Relaxed point defects in B2Be2O5 (P21)

Each is one defect in a periodic cell, named by the atoms that it adds and removes. Nearby atoms may have rearranged, and its site needn't be the most stable one. Unless it was free, the lattice is the bulk crystal's, which may come from another functional.

Be in place of one O atom (B24Be25O59, charge +2), loosely relaxed in r2SCAN:
108
Lattice="-6.8623 0 6.4974 -6.9076 0 -6.5381 4.59 -8.5316 0.0136" pbc="T T T"
O -3.127 -6.896 -5.331
Be -7.677 -0.066 -5.274
O -6.072 -0.335 -5.242
Be -3.85 -2.167 -3.959
Be -3.843 -6.425 -3.884
O -3.975 -4.797 -3.862
B -5.406 -4.295 -3.921
O -8.543 -0.497 -3.89
O -3.989 -0.505 -3.878
B -5.397 -0.09 -3.941
O -0.829 -7.038 -3.794
O -5.274 -7.091 -3.596
O -5.314 -2.83 -3.63
O -6.192 -4.964 -2.89
O -1.643 -4.974 -2.857
O -6.175 -0.679 -2.896
O -7.526 -2.65 -2.654
B -1.648 -6.458 -2.591
B -6.118 -6.415 -2.607
Be -7.655 -4.284 -2.596
O -2.955 -2.65 -2.633
B -6.109 -2.168 -2.596
Be -3.02 -8.502 -2.533
Be -3.094 -4.285 -2.522
Be -3.058 -0.038 -2.53
O -5.497 -6.689 -1.265
O -0.884 -6.707 -1.346
Be -8.445 -6.365 -1.342
O -10.034 -2.413 -1.311
O -5.462 -2.412 -1.29
O -0.859 -2.413 -1.297
Be -8.448 -2.089 -1.256
Be 0.723 -6.373 -1.201
O -8.208 -4.805 -1.208
O -3.675 -4.792 -1.151
Be -3.868 -2.091 -1.206
O -8.22 -0.512 -1.201
Be -3.931 -6.325 -1.103
O 0.953 -4.807 -1.139
O -3.639 -0.516 -1.149
O -2.924 -7.048 -0.161
O -12.088 -2.786 -0.16
O 1.718 -7.04 -0.085
B -7.563 -4.251 -0.07
O -7.528 -2.802 -0.128
O -2.915 -2.783 -0.134
O -7.594 -6.989 -0.036
B -6.16 -6.359 0
B -1.605 -6.399 -0.033
B 2.999 -6.37 -0.027
B -3.002 -4.258 0.017
B 1.578 -4.264 0.035
B -10.766 -2.148 -0.039
B -6.193 -2.125 -0.008
B -1.598 -2.142 -0.01
B -12.191 -0.08 -0.015
B -7.596 0.001 -0.01
B -2.994 0 0.026
O -10.855 -4.919 0.123
O -6.268 -4.898 0.138
O -1.688 -4.921 0.119
O -6.287 -0.654 0.129
O -1.68 -0.65 0.141
O -10.869 -0.646 0.116
O -0.969 -6.934 1.143
Be -5.325 -8.499 1.216
Be -0.744 -8.504 1.224
O -5.559 -6.913 1.168
Be -9.963 -4.217 1.226
Be -5.314 -4.202 1.226
Be -0.745 -4.238 1.217
O -10.127 -2.667 1.152
O -5.556 -2.655 1.165
O -0.96 -2.663 1.17
Be -8.426 -6.434 1.286
O -8.351 -4.732 1.28
O -3.741 -4.545 1.298
O 0.851 -4.55 1.312
O -8.338 -0.273 1.27
O -3.731 -0.264 1.308
Be -1.548 -6.426 2.519
Be -6.129 -2.161 2.542
Be -6.061 -6.408 2.573
O -1.66 -4.791 2.639
B -3.078 -4.289 2.602
Be -1.53 -2.17 2.558
O -6.257 -0.526 2.637
B -7.674 -0.032 2.584
B -3.072 -0.032 2.613
O -6.261 -4.794 2.666
B -7.655 -4.3 2.679
O -3.004 -7.095 2.884
O -7.615 -2.859 2.858
O -2.992 -2.828 2.891
O -3.877 -4.965 3.63
O -8.474 -0.706 3.604
O -3.865 -0.695 3.635
O -5.224 -6.927 3.877
O -0.619 -6.927 3.888
B -3.794 -6.422 3.901
O -5.215 -2.654 3.871
B -8.399 -2.164 3.904
B -3.788 -2.161 3.915
Be -5.332 -0.045 3.945
Be -5.322 -4.289 3.99
O -3.121 -6.674 5.22
Be -6.129 -2.117 5.274
O -5.906 -0.523 5.342

Be in place of one O atom (B24Be25O59, charge +4), loosely relaxed in r2SCAN:
108
Lattice="-6.8623 0 6.4974 -6.9076 0 -6.5381 4.59 -8.5316 0.0136" pbc="T T T"
O -3.269 -6.901 -5.361
Be -3.07 -8.48 -5.32
O -6.062 -0.251 -5.18
Be -3.987 -6.378 -4.071
Be -3.841 -2.134 -4.014
B -5.364 -0.005 -3.956
O -3.996 -4.759 -3.899
B -5.413 -4.285 -3.949
O -8.569 -0.499 -3.908
O -3.972 -0.479 -3.878
O -5.352 -7.07 -3.656
O -5.324 -2.799 -3.665
O -0.7 -7.057 -3.558
B -1.747 -6.315 -3.087
O -1.629 -4.956 -2.944
O -6.192 -4.93 -2.897
O -6.12 -0.627 -2.78
O -2.964 -6.888 -2.743
O -7.525 -2.621 -2.673
O -2.937 -2.624 -2.658
B -6.149 -2.22 -2.683
Be -3.155 -8.525 -2.594
Be 1.578 -8.528 -2.598
B -6.111 -6.394 -2.597
Be -7.663 -4.282 -2.56
Be -3.106 -4.255 -2.59
O -5.428 -6.653 -1.305
Be -3.883 -6.278 -1.259
Be 1.09 -6.272 -1.281
O -10.034 -2.383 -1.322
O -0.86 -2.393 -1.302
O -5.42 -2.329 -1.313
Be -3.759 -2.219 -1.296
Be -5.342 -0.644 -1.314
Be -8.426 -6.346 -1.211
O -8.227 -4.771 -1.181
O 0.925 -4.788 -1.172
O -3.638 -4.735 -1.187
Be -8.468 -2.08 -1.239
O -8.209 -0.488 -1.194
O -3.775 -0.468 -1.199
O -2.827 -7.009 -0.236
O -12.095 -2.768 -0.167
O -7.489 -2.757 -0.158
O -7.488 -7.024 -0.116
O 1.684 -7.034 -0.116
O -2.906 -2.758 -0.139
B -7.574 -8.5 -0.003
B -3.024 -8.492 -0.01
B -6.172 -6.37 -0.018
B 3.041 -6.356 -0.001
B -7.587 -4.266 -0.015
B -3.03 -4.214 0.007
B 1.584 -4.23 0.028
B -6.209 -2.201 0.041
B -10.776 -2.109 -0.045
B -1.584 -2.103 -0.025
O -6.194 -0.583 0.043
B 1.577 -8.491 0.064
O -10.869 -4.891 0.093
O -6.26 -4.887 0.118
O -1.687 -4.928 0.148
O -10.865 -0.626 0.116
O -1.728 -0.618 0.096
B -1.824 -6.282 0.367
O -10.124 -2.629 1.129
Be -5.311 -8.465 1.174
O -5.516 -6.894 1.159
O -0.995 -6.902 1.238
Be -9.911 -4.188 1.159
Be -5.321 -4.233 1.224
Be -0.721 -4.181 1.247
O -5.542 -2.642 1.17
O -0.956 -2.623 1.151
O -8.276 -0.225 1.24
Be -0.743 -8.484 1.342
O -8.316 -4.519 1.265
O -3.728 -4.53 1.278
O 0.84 -4.533 1.294
O -3.76 -0.25 1.286
Be -6.057 -6.36 2.523
B -7.641 -4.227 2.539
Be -1.568 -2.14 2.518
B -3.046 -8.521 2.601
O -1.65 -4.753 2.647
O -6.243 -4.749 2.624
B -3.072 -4.252 2.606
Be -6.103 -2.141 2.574
O -6.232 -0.497 2.621
B -3.093 -0.002 2.614
Be -1.502 -6.379 2.68
O -2.971 -7.061 2.884
O -7.578 -2.798 2.86
O -3.003 -2.798 2.873
O -3.867 -4.931 3.623
O -8.456 -0.665 3.593
O -3.87 -0.666 3.632
O -5.183 -6.895 3.86
O -0.613 -6.895 3.923
B -3.733 -6.378 3.907
Be -5.327 -4.236 3.949
O -5.209 -2.621 3.872
B -8.356 -2.132 3.888
B -3.788 -2.132 3.915
Be -5.319 -0.005 4.006
O -3.114 -6.654 5.22
Be -6.125 -2.069 5.294
O -5.921 -0.499 5.37

Be in place of one O atom (B24Be25O59, charge -2), loosely relaxed in r2SCAN:
108
Lattice="-6.8623 0 6.4974 -6.9076 0 -6.5381 4.59 -8.5316 0.0136" pbc="T T T"
O -3.242 -6.915 -5.369
Be -3.04 -8.487 -5.31
O -6.083 -0.352 -5.323
B -0.835 -8.519 -4.023
O -0.852 -7.05 -3.955
Be -3.921 -6.409 -4.036
O -3.991 -4.761 -3.902
B -5.387 -4.262 -3.928
Be -3.829 -2.092 -3.945
O -8.59 -0.519 -3.898
O -4.041 -0.478 -3.888
O -5.386 -7.084 -3.697
O -5.312 -2.798 -3.651
O -1.624 -4.959 -2.963
O -6.238 -0.662 -2.969
O -6.186 -4.938 -2.9
O -3.115 -6.899 -2.777
B -1.599 -6.474 -2.745
O -2.915 -2.658 -2.665
O -7.526 -2.637 -2.666
Be -3.108 -8.508 -2.586
B -6.106 -6.417 -2.619
Be -7.645 -4.274 -2.563
Be -3.025 -4.296 -2.566
B -6.108 -2.116 -2.641
Be 0.809 -8.039 -2.152
Be -0.89 -7.27 -1.385
O -5.42 -6.666 -1.335
Be -3.773 -6.375 -1.273
O -10.018 -2.407 -1.317
O -5.422 -2.368 -1.338
O -0.824 -2.442 -1.278
Be -8.427 -2.071 -1.25
Be -3.77 -2.131 -1.269
Be -8.435 -6.364 -1.247
O -8.214 -4.782 -1.191
O -3.587 -4.797 -1.171
O -8.214 -0.51 -1.194
O 0.931 -4.826 -1.12
O -3.497 -0.637 -1.129
Be 0.542 -6.374 -0.844
O -7.489 -7.063 -0.175
O -12.078 -2.786 -0.179
O -7.476 -2.761 -0.176
O -2.894 -7.054 -0.121
O 1.754 -7.083 -0.093
B -6.163 -6.408 -0.052
O -2.876 -2.81 -0.131
B -6.153 -2.106 -0.051
B -12.168 -0.013 -0.055
B -3.006 -8.491 0.018
B 3.032 -6.409 -0.022
B -7.571 -4.251 -0.02
B -2.955 -4.285 0.019
B 1.598 -4.265 0.017
B -1.558 -2.151 -0.007
B -10.766 -2.12 -0.03
B -2.939 -0.042 0.015
B -1.42 -6.376 0.069
O -10.851 -4.911 0.099
O -6.258 -4.913 0.101
O -10.844 -0.647 0.108
O -6.241 -0.61 0.093
O -1.646 -4.898 0.196
O -1.628 -0.675 0.17
O -5.52 -6.917 1.107
O -5.531 -2.658 1.125
O -8.325 -4.517 1.233
Be -9.921 -4.216 1.2
Be -5.325 -4.243 1.21
O -0.942 -2.665 1.196
O -10.14 -2.642 1.151
Be -5.329 -8.482 1.278
Be -0.726 -8.461 1.252
O -3.733 -4.549 1.298
O 0.858 -4.532 1.309
Be -0.734 -4.224 1.267
O -8.318 -0.293 1.276
O -3.728 -0.301 1.286
O -0.969 -6.914 1.353
Be -6.14 -6.447 2.508
Be -6.104 -2.174 2.523
Be -1.54 -2.146 2.55
Be -1.549 -6.413 2.641
O -6.244 -4.796 2.606
B -7.665 -4.293 2.563
B -3.081 -4.294 2.612
O -6.183 -0.543 2.599
B -7.648 -0.062 2.608
B -3.095 -0.027 2.583
O -1.655 -4.767 2.684
O -2.934 -7.122 2.898
O -7.554 -2.849 2.86
O -2.995 -2.82 2.884
O -3.856 -4.957 3.633
O -8.334 -0.743 3.611
O -3.866 -0.695 3.631
O -5.117 -6.924 3.687
O -0.615 -6.907 3.922
B -3.798 -6.477 3.863
O -5.196 -2.683 3.861
B -3.789 -2.166 3.913
B -8.344 -2.119 3.877
Be -5.329 -0.03 3.931
Be -5.351 -4.383 3.967
O -3.109 -6.679 5.208
Be -6.112 -2.116 5.258
O -5.876 -0.547 5.301

Be in place of one O atom (B24Be25O59, charge -4), loosely relaxed in r2SCAN:
108
Lattice="-6.8623 0 6.4974 -6.9076 0 -6.5381 4.59 -8.5316 0.0136" pbc="T T T"
O -3.337 -7.016 -5.424
O -6.123 -0.552 -5.411
Be -7.655 -0.016 -5.346
B -5.457 -0.109 -4.065
Be -3.013 -6.325 -4.043
Be -3.823 -2.173 -3.964
Be -8.437 -2.138 -3.979
Be -1.002 -6.975 -3.917
O -3.898 -4.762 -3.901
B -5.332 -4.345 -3.934
O -3.961 -0.588 -3.924
O -8.563 -0.517 -3.895
O -5.411 -7.121 -3.658
O -5.295 -2.879 -3.641
O -6.22 -0.802 -2.97
O -6.157 -4.979 -2.914
O -1.605 -4.846 -2.705
O -7.53 -2.695 -2.663
Be -3.012 -8.508 -2.554
Be 1.461 -8.492 -2.593
B -6.09 -6.454 -2.633
Be -7.615 -4.314 -2.567
O -2.952 -2.598 -2.633
B -6.106 -2.194 -2.638
O -3.047 -6.909 -2.481
Be -3.011 -4.241 -2.517
B -1.465 -6.343 -2.419
O -5.472 -6.669 -1.304
Be 0.711 -6.345 -1.299
O -10.014 -2.396 -1.322
O -5.442 -2.408 -1.317
O -0.85 -2.377 -1.271
Be -3.841 -2.08 -1.277
Be -8.449 -6.373 -1.234
Be -3.876 -6.348 -1.22
O -8.197 -4.804 -1.208
O 0.971 -4.775 -1.182
Be -8.424 -2.087 -1.242
O -8.207 -0.524 -1.174
O -3.674 -0.507 -1.196
O -0.849 -6.659 -1.109
O -3.667 -4.758 -1.128
O -7.522 -7.091 -0.166
O 1.641 -7.041 -0.163
O -12.084 -2.786 -0.197
O -7.491 -2.764 -0.165
O -2.934 -7.016 -0.06
O -2.917 -2.757 -0.15
B -12.215 -0.047 -0.065
B -3.011 -8.5 0.03
B 1.549 -8.515 -0.002
B -6.199 -6.401 -0.01
B 2.96 -6.424 -0.005
B -7.608 -4.261 0.02
B 1.594 -4.272 -0.004
B -2.997 -4.235 0.026
B -10.778 -2.112 -0.045
B -6.175 -2.107 -0.03
B -1.599 -2.119 -0.026
B -1.601 -6.374 0.08
O -10.874 -4.931 0.102
O -6.298 -4.908 0.149
O -1.729 -0.654 0.117
O -10.861 -0.64 0.072
O -6.276 -0.615 0.125
O -1.68 -4.884 0.169
O -5.495 -6.904 1.109
O -10.166 -2.644 1.122
O -5.511 -2.599 1.118
Be -5.38 -8.466 1.249
O -8.433 -4.493 1.184
Be -9.949 -4.193 1.186
Be -0.729 -4.217 1.243
O -0.983 -2.658 1.177
Be -0.761 -8.485 1.263
O -0.971 -6.906 1.251
O -3.686 -4.507 1.306
O 0.863 -4.547 1.29
Be -5.309 -4.182 1.261
O -8.346 -0.268 1.291
O -3.76 -0.273 1.27
Be -6.198 -6.097 2.417
B -8.129 -5.431 2.35
Be -6.183 -2.22 2.529
B -3.093 -8.526 2.615
B 1.514 -8.506 2.611
Be -1.539 -6.412 2.601
O -1.61 -4.767 2.644
O -5.828 -4.631 2.606
B -3.045 -4.278 2.62
O -6.237 -0.459 2.621
O -3.002 -7.046 2.871
O -2.979 -2.804 2.888
O -7.59 -2.573 2.856
O -3.865 -0.685 3.618
O -3.729 -4.925 3.717
O -8.486 -0.57 3.666
O -5.205 -6.869 3.857
O -0.654 -6.903 3.903
B -3.795 -6.4 3.914
Be -5.272 -4.255 3.934
O -5.173 -2.609 3.886
B -8.337 -2.084 3.853
B -3.784 -2.129 3.909
Be -5.333 -0.016 3.914
O -3.132 -6.695 5.222
Be -6.126 -2.109 5.23
O -5.895 -0.541 5.259

Be in place of one O atom (B24Be25O59, charge +3, atomic moments summing to 0.4 μB), loosely relaxed in r2SCAN:
108
Lattice="-6.8623 0 6.4974 -6.9076 0 -6.5381 4.59 -8.5316 0.0136" pbc="T T T"
O -3.281 -6.907 -5.372
Be -3.068 -8.475 -5.325
O -6.064 -0.269 -5.204
B -0.777 -8.522 -3.964
Be -3.934 -6.384 -4.05
Be -3.84 -2.136 -4.008
O -3.985 -4.76 -3.894
B -5.406 -4.285 -3.944
O -8.561 -0.495 -3.902
O -3.971 -0.482 -3.887
O -0.713 -7.053 -3.658
O -5.318 -2.796 -3.655
O -5.331 -7.07 -3.65
B -1.654 -6.342 -2.923
O -6.188 -4.93 -2.895
O -1.607 -4.948 -2.919
O -6.112 -0.613 -2.787
O -2.947 -6.887 -2.711
O -7.517 -2.618 -2.671
O -2.935 -2.626 -2.656
B -6.135 -2.204 -2.664
Be -3.14 -8.514 -2.586
Be 1.573 -8.515 -2.597
B -6.107 -6.396 -2.603
Be -7.659 -4.282 -2.562
Be -3.087 -4.265 -2.582
O -5.43 -6.65 -1.306
Be -3.871 -6.293 -1.25
O -10.03 -2.382 -1.322
O -0.859 -2.387 -1.302
O -5.422 -2.31 -1.312
Be -3.768 -2.199 -1.287
Be -5.335 -0.482 -1.313
Be -8.441 -6.346 -1.218
Be 0.828 -6.323 -1.242
O -8.227 -4.77 -1.18
O 0.922 -4.786 -1.164
O -3.636 -4.743 -1.184
Be -8.461 -2.076 -1.239
O -8.207 -0.487 -1.191
O -3.745 -0.492 -1.196
O -2.862 -7.008 -0.193
O -12.092 -2.768 -0.17
O -7.485 -2.754 -0.159
O -7.49 -7.027 -0.13
O 1.671 -7.035 -0.131
O -2.903 -2.764 -0.14
B -7.577 -8.504 -0.013
B -3.028 -8.477 -0.002
B -6.173 -6.372 -0.022
B 3.007 -6.364 -0.012
B -7.587 -4.262 -0.01
B -3.015 -4.23 0.007
B 1.581 -4.241 0.017
B -6.2 -2.182 0.025
B -10.777 -2.112 -0.044
B -1.585 -2.107 -0.021
B 1.584 -8.483 0.061
O -10.874 -4.896 0.094
O -6.262 -4.887 0.117
O -1.673 -4.92 0.138
O -10.864 -0.628 0.111
O -6.197 -0.575 0.05
O -1.722 -0.621 0.099
B -1.719 -6.315 0.239
O -5.516 -6.899 1.15
O -10.128 -2.635 1.13
Be -5.312 -8.468 1.177
O -0.984 -6.903 1.24
Be -9.918 -4.201 1.166
Be -5.32 -4.231 1.223
Be -0.721 -4.19 1.241
O -5.54 -2.637 1.162
O -0.957 -2.627 1.156
O -8.283 -0.239 1.247
Be -0.738 -8.47 1.34
O -8.32 -4.519 1.269
O -3.726 -4.529 1.279
O 0.846 -4.53 1.3
O -3.753 -0.249 1.29
Be -6.07 -6.371 2.521
B -7.643 -4.24 2.549
Be -1.558 -2.138 2.524
B -3.055 -8.519 2.605
Be -1.525 -6.38 2.65
O -6.239 -4.75 2.621
O -1.653 -4.752 2.648
B -3.075 -4.26 2.605
Be -6.105 -2.143 2.566
O -6.236 -0.496 2.622
B -3.085 0.001 2.614
O -2.987 -7.065 2.887
O -7.577 -2.799 2.859
O -2.997 -2.8 2.874
O -3.873 -4.933 3.624
O -8.46 -0.668 3.598
O -3.868 -0.667 3.631
O -5.207 -6.893 3.861
O -0.614 -6.892 3.91
B -3.772 -6.386 3.914
O -5.205 -2.623 3.868
B -8.358 -2.134 3.887
B -3.785 -2.136 3.911
Be -5.331 -4.256 3.963
Be -5.321 -0.001 3.994
O -3.128 -6.656 5.217
Be -6.122 -2.078 5.287
O -5.916 -0.506 5.356

Be in place of one O atom (B24Be25O59, charge +1, atomic moments summing to 0.6 μB), loosely relaxed in r2SCAN:
108
Lattice="-6.8623 0 6.4974 -6.9076 0 -6.5381 4.59 -8.5316 0.0136" pbc="T T T"
O -3.123 -6.896 -5.312
O -6.069 -0.343 -5.245
Be -7.688 -0.034 -5.248
Be -3.839 -2.184 -3.957
Be -8.433 -2.134 -3.968
B -5.37 -0.104 -3.952
O -3.989 -4.775 -3.875
B -5.409 -4.293 -3.923
O -8.554 -0.468 -3.887
O -3.961 -0.526 -3.891
O -0.739 -7.062 -3.817
O -5.391 -7.089 -3.659
Be -3.893 -6.425 -3.624
O -5.314 -2.828 -3.634
O -6.208 -4.96 -2.896
O -1.648 -5.041 -2.868
O -6.147 -0.691 -2.909
O -7.525 -2.642 -2.656
B -1.581 -6.578 -2.592
B -6.156 -6.423 -2.613
Be -7.656 -4.276 -2.594
O -2.947 -2.669 -2.628
B -6.105 -2.154 -2.604
Be -2.951 -8.323 -2.507
Be -3.101 -4.341 -2.512
Be -3.049 -0.046 -2.538
O -5.562 -6.693 -1.273
O -0.817 -6.716 -1.317
Be -8.453 -6.362 -1.325
Be -3.948 -6.329 -1.302
O -10.028 -2.397 -1.315
O -5.46 -2.411 -1.29
O -0.858 -2.415 -1.289
Be -8.432 -2.061 -1.274
Be 0.748 -6.373 -1.189
O -8.215 -4.799 -1.206
Be -3.86 -2.105 -1.21
O -8.197 -0.498 -1.221
O -3.621 -0.526 -1.16
O -3.7 -4.762 -1.126
O 0.966 -4.803 -1.14
O -2.923 -7.031 -0.223
O -12.082 -2.784 -0.162
O 1.725 -7.048 -0.075
B -1.609 -6.399 -0.05
B -7.573 -4.247 -0.064
O -7.532 -2.796 -0.13
O -2.912 -2.776 -0.12
B -2.997 -8.504 -0.028
O -7.609 -6.992 -0.02
B -6.164 -6.355 -0.009
B 3.009 -6.38 0.015
B -3.013 -4.26 0.021
B 1.584 -4.264 0.037
B -10.759 -2.145 -0.04
B -6.196 -2.119 -0.014
B -1.598 -2.136 0.004
B -12.197 -0.076 -0.013
B -2.992 -0.007 0.025
O -10.856 -4.922 0.128
O -6.277 -4.892 0.143
O -1.692 -4.917 0.116
O -10.869 -0.643 0.112
O -6.28 -0.648 0.123
O -1.673 -0.647 0.148
O -5.539 -6.909 1.149
O -0.994 -6.935 1.147
O -10.12 -2.671 1.147
Be -5.314 -8.492 1.198
Be -0.746 -8.5 1.214
Be -9.977 -4.233 1.247
Be -5.317 -4.205 1.223
Be -0.752 -4.235 1.217
O -5.565 -2.657 1.163
O -0.96 -2.657 1.183
Be -8.438 -6.444 1.309
O -8.353 -4.733 1.285
O -3.743 -4.536 1.313
O 0.843 -4.543 1.304
O -8.329 -0.256 1.255
O -3.744 -0.29 1.289
Be -1.562 -6.425 2.52
Be -6.134 -2.17 2.542
Be -6.039 -6.419 2.559
O -1.665 -4.786 2.64
B -3.076 -4.282 2.608
O -6.262 -0.533 2.633
B -7.675 -0.037 2.573
B -3.088 -0.015 2.602
O -6.255 -4.805 2.67
B -7.663 -4.333 2.691
O -3.011 -7.1 2.888
O -7.614 -2.884 2.874
O -2.991 -2.819 2.896
O -3.87 -4.963 3.64
O -8.471 -0.718 3.594
O -3.881 -0.692 3.626
O -5.21 -6.932 3.88
O -0.67 -6.925 3.894
B -3.789 -6.426 3.915
O -5.216 -2.657 3.87
B -8.4 -2.181 3.908
B -3.789 -2.149 3.913
Be -5.345 -0.042 3.944
Be -5.319 -4.292 3.988
O -3.123 -6.675 5.233
Be -6.129 -2.118 5.277
O -5.91 -0.526 5.342

Be in place of one O atom (B24Be25O59, charge -1, atomic moments summing to 0.6 μB), loosely relaxed in r2SCAN:
108
Lattice="-6.8623 0 6.4974 -6.9076 0 -6.5381 4.59 -8.5316 0.0136" pbc="T T T"
O -3.285 -6.924 -5.387
Be -3.062 -8.49 -5.327
O -6.085 -0.336 -5.311
B -0.846 -8.528 -4.023
Be -3.913 -6.41 -4.039
Be -3.83 -2.118 -3.952
O -0.804 -7.054 -3.929
O -3.985 -4.766 -3.899
B -5.386 -4.269 -3.923
O -8.592 -0.521 -3.908
O -4.027 -0.48 -3.872
O -5.373 -7.082 -3.684
O -5.31 -2.802 -3.655
O -1.604 -4.961 -2.961
O -6.227 -0.66 -2.954
O -6.184 -4.941 -2.892
O -3.06 -6.908 -2.79
B -1.532 -6.46 -2.763
O -2.924 -2.663 -2.657
O -7.523 -2.637 -2.665
Be -3.113 -8.527 -2.608
B -6.101 -6.416 -2.612
Be -7.645 -4.276 -2.552
Be -3.018 -4.304 -2.568
B -6.106 -2.132 -2.641
Be 0.964 -8.261 -2.367
Be -1.057 -7.327 -1.3
O -5.398 -6.671 -1.329
Be -3.745 -6.382 -1.308
O -10.023 -2.402 -1.315
O -5.43 -2.398 -1.335
O -0.838 -2.418 -1.29
Be -3.797 -2.155 -1.255
Be -8.445 -6.362 -1.224
O -8.221 -4.784 -1.184
O -3.558 -4.82 -1.167
Be -8.428 -2.086 -1.249
O -8.192 -0.522 -1.199
O 0.908 -4.791 -1.125
O -3.587 -0.623 -1.123
Be 0.468 -6.311 -0.886
O -2.68 -7.101 -0.282
O -7.473 -7.054 -0.16
O -12.081 -2.771 -0.171
O -7.47 -2.765 -0.169
O 1.69 -7.069 -0.134
B -6.146 -6.395 -0.053
O -2.877 -2.815 -0.134
B -12.168 -0.001 -0.05
B -2.95 -8.529 -0.005
B 2.987 -6.401 -0.031
B -7.574 -4.253 -0.018
B -2.946 -4.295 0.025
B 1.585 -4.248 0.021
B -10.765 -2.118 -0.029
B -6.14 -2.135 -0.039
B -1.571 -2.138 -0.014
B -2.981 -0.02 0.011
O -10.874 -4.908 0.096
O -6.255 -4.909 0.098
O -1.668 -0.659 0.142
O -10.846 -0.64 0.116
O -6.213 -0.643 0.108
B -1.309 -6.345 0.157
O -1.619 -4.898 0.218
O -5.491 -6.908 1.108
O -5.52 -2.671 1.139
Be -5.298 -8.473 1.227
O -8.323 -4.522 1.236
Be -9.922 -4.222 1.189
Be -5.313 -4.247 1.209
O -10.135 -2.644 1.151
O -0.944 -2.643 1.189
O -8.286 -0.239 1.243
Be -0.728 -8.485 1.295
O -3.717 -4.567 1.297
O 0.854 -4.525 1.316
Be -0.724 -4.193 1.287
O -3.737 -0.291 1.291
O -0.962 -6.926 1.409
Be -6.128 -6.417 2.486
Be -6.107 -2.174 2.53
Be -1.548 -2.148 2.549
O -6.241 -4.779 2.599
B -7.663 -4.281 2.555
B -3.083 -4.292 2.621
O -6.21 -0.538 2.625
B -7.655 -0.041 2.607
B -3.095 -0.021 2.589
Be -1.564 -6.404 2.685
O -1.66 -4.765 2.699
O -2.979 -7.105 2.911
O -7.563 -2.834 2.852
O -3.003 -2.82 2.884
O -3.877 -4.957 3.635
O -8.4 -0.728 3.581
O -3.869 -0.69 3.632
O -5.196 -6.901 3.748
O -0.616 -6.906 3.942
B -3.831 -6.457 3.891
O -5.203 -2.671 3.868
B -3.793 -2.161 3.915
B -8.36 -2.12 3.871
Be -5.328 -0.023 3.95
Be -5.359 -4.348 3.968
O -3.136 -6.676 5.21
Be -6.12 -2.105 5.265
O -5.883 -0.535 5.313

Be in place of one O atom (B24Be25O59, charge -3, atomic moments summing to 0.7 μB), loosely relaxed in r2SCAN:
108
Lattice="-6.8623 0 6.4974 -6.9076 0 -6.5381 4.59 -8.5316 0.0136" pbc="T T T"
O -3.314 -7.007 -5.426
O -6.118 -0.516 -5.368
Be -7.667 -0.027 -5.337
Be -1.035 -6.945 -4.091
Be -3.148 -6.307 -4.034
Be -3.823 -2.169 -3.96
Be -8.434 -2.147 -3.982
B -5.436 -0.104 -4
O -3.903 -4.766 -3.897
B -5.347 -4.336 -3.933
O -3.964 -0.577 -3.902
O -8.557 -0.516 -3.894
O -5.39 -7.116 -3.651
O -5.295 -2.871 -3.638
O -6.155 -4.977 -2.908
O -6.209 -0.779 -2.932
O -1.617 -4.842 -2.714
O -7.526 -2.689 -2.657
Be 1.481 -8.5 -2.576
B -6.092 -6.451 -2.633
Be -7.617 -4.314 -2.566
O -2.953 -2.593 -2.631
B -6.104 -2.194 -2.623
Be -7.628 -0.005 -2.56
O -3.058 -6.908 -2.485
B -1.61 -6.338 -2.493
Be -3.038 -4.215 -2.513
O -5.478 -6.673 -1.296
Be 0.719 -6.34 -1.289
O -10.016 -2.398 -1.316
O -5.444 -2.416 -1.307
O -0.846 -2.377 -1.273
Be -3.844 -2.08 -1.264
O -0.864 -6.683 -1.241
Be -8.446 -6.376 -1.239
Be -3.895 -6.344 -1.197
O -8.195 -4.807 -1.198
O 0.969 -4.776 -1.177
Be -8.427 -2.1 -1.235
O -8.215 -0.531 -1.172
O -3.671 -0.507 -1.189
O -3.667 -4.761 -1.134
O 1.645 -7.038 -0.162
O -12.084 -2.784 -0.187
O -7.493 -2.78 -0.151
O -2.911 -2.764 -0.152
O -7.53 -7.08 -0.127
O -2.925 -7.026 -0.083
B -3.012 -8.512 0.029
B 1.553 -8.517 0.004
B -6.193 -6.396 -0.006
B -1.592 -6.389 0.02
B 2.965 -6.419 -0.015
B -7.598 -4.268 0.023
B 1.594 -4.268 0
B -2.99 -4.241 0.02
B -10.777 -2.113 -0.043
B -6.175 -2.115 -0.018
B -1.595 -2.123 -0.028
B -12.211 -0.05 -0.048
O -10.869 -4.928 0.103
O -1.666 -4.901 0.135
O -1.724 -0.654 0.121
O -10.861 -0.639 0.087
O -6.281 -0.625 0.123
O -6.293 -4.912 0.159
O -5.494 -6.908 1.118
O -10.159 -2.643 1.126
O -5.506 -2.605 1.128
Be -5.367 -8.474 1.249
O -0.953 -6.912 1.195
O -8.43 -4.526 1.211
Be -9.95 -4.186 1.18
Be -0.727 -4.226 1.23
O -0.976 -2.663 1.171
Be -0.756 -8.495 1.253
O -3.676 -4.515 1.302
O 0.867 -4.548 1.293
Be -5.3 -4.182 1.268
O -8.343 -0.268 1.291
O -3.753 -0.273 1.275
B -8.104 -5.355 2.411
Be -6.116 -6.131 2.452
Be -6.181 -2.213 2.533
B -3.086 -8.522 2.615
B 1.513 -8.509 2.614
Be -1.528 -6.416 2.566
O -1.604 -4.77 2.633
O -5.833 -4.64 2.614
B -3.038 -4.278 2.616
O -6.234 -0.453 2.621
O -3 -7.041 2.862
O -2.974 -2.806 2.889
O -7.59 -2.579 2.857
O -3.86 -0.683 3.623
O -3.727 -4.924 3.714
O -8.48 -0.567 3.666
O -5.222 -6.862 3.845
O -0.648 -6.904 3.9
B -3.786 -6.391 3.906
Be -5.267 -4.246 3.94
O -5.173 -2.605 3.89
B -8.33 -2.082 3.856
B -3.781 -2.13 3.911
Be -5.331 -0.018 3.922
O -3.134 -6.696 5.215
Be -6.122 -2.107 5.235
O -5.895 -0.533 5.279
